Relaxed structures: Ibam Ba2ZnAs2(110) on Fm-3m Rb2Te(110)

3 cells of Ba2ZnAs2(110) on 3 of Rb2Te(110), with [1-11] along [001]; the film is strained by +3.6% and −0.4% in the plane and −1.0% along its normal. The learned potential PET-MAD placed the film on the substrate, for up to three pairs of terminations. DFT then relaxed up to 6 Å on each side of the interface, with the rest of the substrate held and the rest of the film rigid, and the same atoms of each slab alone.

The interface (48 As, 48 Ba, 36 Rb, 18 Te and 24 Zn atoms), relaxed in r2SCAN+rVV10:
174
Lattice="0 8.4885 0 -18.0068 0 0 0 0 53.76" pbc="T T F"
Rb -12.009 2.265 6.593
Rb -6.007 2.265 6.593
Rb -0.005 2.265 6.593
Rb -12.012 6.221 6.594
Rb -6.009 6.221 6.594
Rb -0.007 6.221 6.594
Te -15.015 4.243 6.723
Te -9.012 4.243 6.723
Te -3.01 4.243 6.723
Te -12.013 8.488 9.49
Te -6.011 8.488 9.49
Te -0.008 8.488 9.49
Rb -15.009 2.107 9.617
Rb -9.007 2.107 9.617
Rb -3.005 2.107 9.617
Rb -15.008 6.378 9.613
Rb -9.005 6.378 9.613
Rb -3.003 6.378 9.613
Rb -12.005 2.122 12.569
Rb -6.002 2.122 12.569
Rb 0 2.122 12.569
Te -15.006 4.244 12.569
Te -9.003 4.244 12.569
Te -3.001 4.244 12.569
Rb -12.005 6.366 12.569
Rb -6.002 6.366 12.569
Rb 0 6.366 12.569
Te -12.005 0 15.57
Te -6.002 0 15.57
Te 0 0 15.57
Rb -15.006 2.122 15.57
Rb -9.003 2.122 15.57
Rb -3.001 2.122 15.57
Rb -15.006 6.366 15.57
Rb -9.003 6.366 15.57
Rb -3.001 6.366 15.57
Rb -5.98 2.404 18.325
Rb -11.977 2.31 18.388
Rb -12.15 6.318 18.431
Rb -5.96 6.418 18.516
Rb -0.049 1.994 18.596
Te -15.088 4.189 18.582
Te -2.884 4.197 18.621
Te -9.005 4.406 18.648
Rb -17.924 6.306 18.628
Te -12.23 0.133 21.047
Te -5.901 0.403 21.109
Rb -15.371 1.866 21.325
Rb -9.181 6.978 21.344
Rb -3.222 6.489 21.356
Rb -8.8 2.42 21.845
Te -17.896 7.879 21.898
Rb -2.684 1.852 22.097
Rb -14.616 6.1 22.16
Ba -12.477 1.732 23.983
Ba -0.437 4.992 23.998
Ba -6.444 7.55 24.107
As -15.526 3.291 24.591
As -9.516 0.345 24.703
As -3.587 5.994 24.687
Ba -16.957 0.346 25.302
Ba -4.916 3.111 25.617
Ba -10.888 5.961 25.656
As -1.63 2.409 25.824
As -7.634 5.177 25.996
As -13.638 8.023 25.966
Zn -14.379 1.988 26.536
Zn -17.332 3.34 26.479
Zn -2.33 4.793 26.546
Zn -11.304 0.509 26.575
Zn -5.286 6.124 26.603
Zn -8.334 7.658 26.605
As -0.016 5.888 27.038
As -5.986 0.174 27.116
As -12.02 3.016 27.056
Ba -2.717 7.976 27.337
Ba -8.77 2.307 27.388
Ba -14.778 5.138 27.366
As -16.148 2.078 28.362
As -4.082 4.849 28.426
As -10.118 7.702 28.433
Ba -13.13 0.582 29.211
Ba -1.125 3.411 29.211
Ba -7.128 6.241 29.211
Ba -5.262 2.002 29.87
Ba -11.265 4.831 29.87
Ba -17.267 7.661 29.87
As -2.294 0.528 30.69
As -8.296 3.357 30.69
As -14.298 6.187 30.69
Ba -9.632 0.33 31.578
Ba -15.634 3.16 31.578
Ba -3.629 5.989 31.578
As -12.37 2.411 32.023
As -0.365 5.24 32.023
As -6.367 8.07 32.023
Zn -4.072 0.61 32.563
Zn -7.068 2.076 32.578
Zn -10.074 3.439 32.563
Zn -13.07 4.905 32.578
Zn -16.076 6.269 32.563
Zn -1.066 7.735 32.578
As -16.779 0.278 33.118
As -4.774 3.108 33.118
As -10.777 5.937 33.118
Ba -1.512 2.359 33.562
Ba -7.515 5.189 33.562
Ba -13.517 8.018 33.562
As -8.848 2.162 34.452
As -14.85 4.992 34.452
As -2.845 7.821 34.452
Ba -5.881 0.691 35.272
Ba -11.883 3.521 35.272
Ba -17.885 6.35 35.272
Ba -16.02 2.112 35.931
Ba -4.015 4.941 35.931
Ba -10.018 7.771 35.931
As -13.051 0.637 36.751
As -1.047 3.467 36.751
As -7.049 6.296 36.751
Ba -2.382 0.44 37.639
Ba -8.384 3.269 37.639
Ba -14.387 6.099 37.639
As -5.12 2.521 38.084
As -11.123 5.35 38.084
As -17.125 8.18 38.084
Zn -14.829 0.719 38.624
Zn -17.825 2.186 38.639
Zn -2.825 3.549 38.624
Zn -5.821 5.015 38.639
Zn -8.827 6.378 38.624
Zn -11.823 7.844 38.639
As -9.53 0.388 39.179
As -15.532 3.218 39.179
As -3.527 6.047 39.179
Ba -12.27 2.469 39.623
Ba -0.265 5.298 39.623
Ba -6.268 8.128 39.623
As -1.598 2.272 40.513
As -7.601 5.102 40.513
As -13.603 7.931 40.513
Ba -16.638 0.801 41.333
Ba -4.634 3.631 41.333
Ba -10.636 6.46 41.333
Ba -8.771 2.221 41.992
Ba -14.773 5.051 41.992
Ba -2.768 7.88 41.992
As -5.775 0.739 42.777
As -11.777 3.569 42.777
As -17.779 6.398 42.777
Ba -13.163 0.444 43.838
Ba -1.158 3.274 43.838
Ba -7.16 6.103 43.838
As -15.883 2.596 44.19
As -3.878 5.426 44.19
As -9.881 8.255 44.19
Zn -7.529 0.761 44.602
Zn -10.623 2.283 44.632
Zn -13.532 3.591 44.602
Zn -16.625 5.113 44.632
Zn -1.527 6.42 44.602
Zn -4.621 7.942 44.632
As -2.279 0.39 45.21
As -8.281 3.219 45.21
As -14.284 6.048 45.21
Ba -5.029 2.484 45.633
Ba -11.032 5.314 45.633
Ba -17.034 8.143 45.633
As -12.321 2.432 46.535
As -0.317 5.261 46.535
As -6.319 8.091 46.535
Ba -9.327 0.992 47.189
Ba -15.33 3.821 47.189
Ba -3.325 6.651 47.189

The strained slab of Ibam Ba2ZnAs2(110) alone (48 As, 48 Ba and 24 Zn atoms), relaxed in r2SCAN+rVV10:
120
Lattice="0 8.4885 0 -18.0068 0 0 0 0 38.4" pbc="T T F"
Ba -12.576 1.785 7.616
Ba -0.571 4.615 7.616
Ba -6.574 7.444 7.616
As -9.581 0.343 8.264
As -15.584 3.173 8.264
As -3.579 6.003 8.264
Ba -16.877 0.292 9.183
Ba -4.873 3.122 9.183
Ba -10.874 5.951 9.183
As -1.617 2.372 9.597
As -7.62 5.201 9.598
As -13.622 8.031 9.597
Zn -11.294 0.492 10.163
Zn -14.364 1.998 10.189
Zn -17.296 3.322 10.163
Zn -2.359 4.827 10.188
Zn -5.292 6.152 10.163
Zn -8.361 7.657 10.189
As -6.016 0.194 10.611
As -12.018 3.023 10.612
As -0.014 5.853 10.612
Ba -8.754 2.31 10.936
Ba -14.756 5.14 10.936
Ba -2.751 7.969 10.936
As -16.118 2.042 12.034
As -4.113 4.872 12.034
As -10.116 7.701 12.034
Ba -13.134 0.56 12.811
Ba -1.13 3.39 12.811
Ba -7.132 6.219 12.811
Ba -5.267 1.981 13.47
Ba -11.269 4.81 13.47
Ba -17.271 7.64 13.47
As -2.298 0.506 14.29
As -8.3 3.336 14.29
As -14.303 6.165 14.29
Ba -9.636 0.309 15.178
Ba -15.638 3.139 15.178
Ba -3.634 5.968 15.178
As -12.374 2.39 15.624
As -0.37 5.219 15.624
As -6.372 8.049 15.624
Zn -4.076 0.588 16.163
Zn -7.072 2.055 16.178
Zn -10.078 3.418 16.163
Zn -13.074 4.884 16.178
Zn -16.081 6.247 16.163
Zn -1.07 7.714 16.178
As -16.783 0.257 16.718
As -4.779 3.087 16.718
As -10.781 5.916 16.718
Ba -1.517 2.338 17.163
Ba -7.519 5.168 17.163
Ba -13.521 7.997 17.163
As -8.852 2.141 18.052
As -14.854 4.971 18.052
As -2.85 7.8 18.052
Ba -5.885 0.67 18.872
Ba -11.887 3.5 18.872
Ba -17.89 6.329 18.872
Ba -16.024 2.09 19.532
Ba -4.02 4.92 19.532
Ba -10.022 7.749 19.532
As -13.056 0.616 20.351
As -1.051 3.446 20.351
As -7.053 6.275 20.351
Ba -2.387 0.419 21.239
Ba -8.389 3.248 21.239
Ba -14.391 6.078 21.239
As -5.125 2.499 21.685
As -11.127 5.329 21.685
As -17.129 8.158 21.685
Zn -14.834 0.698 22.225
Zn -17.83 2.164 22.239
Zn -2.829 3.527 22.225
Zn -5.825 4.994 22.239
Zn -8.831 6.357 22.225
Zn -11.828 7.823 22.239
As -9.534 0.367 22.779
As -15.536 3.196 22.779
As -3.532 6.026 22.779
Ba -12.274 2.448 23.224
Ba -0.27 5.277 23.224
Ba -6.272 8.107 23.224
As -1.603 2.251 24.113
As -7.605 5.08 24.113
As -13.607 7.91 24.113
Ba -16.643 0.78 24.933
Ba -4.638 3.609 24.933
Ba -10.64 6.439 24.933
Ba -8.775 2.2 25.593
Ba -14.777 5.03 25.593
Ba -2.773 7.859 25.593
As -5.779 0.718 26.377
As -11.781 3.547 26.377
As -17.784 6.377 26.377
Ba -13.167 0.423 27.438
Ba -1.163 3.252 27.438
Ba -7.165 6.082 27.438
As -15.887 2.575 27.79
As -3.883 5.404 27.79
As -9.885 8.234 27.79
Zn -7.534 0.74 28.203
Zn -10.627 2.262 28.232
Zn -13.536 3.57 28.203
Zn -16.63 5.092 28.232
Zn -1.532 6.399 28.203
Zn -4.625 7.921 28.232
As -2.284 0.368 28.81
As -8.286 3.198 28.81
As -14.288 6.027 28.81
Ba -5.034 2.463 29.233
Ba -11.036 5.292 29.233
Ba -17.038 8.122 29.233
As -12.326 2.411 30.135
As -0.321 5.24 30.135
As -6.323 8.07 30.135
Ba -9.332 0.971 30.789
Ba -15.334 3.8 30.789
Ba -3.329 6.63 30.789
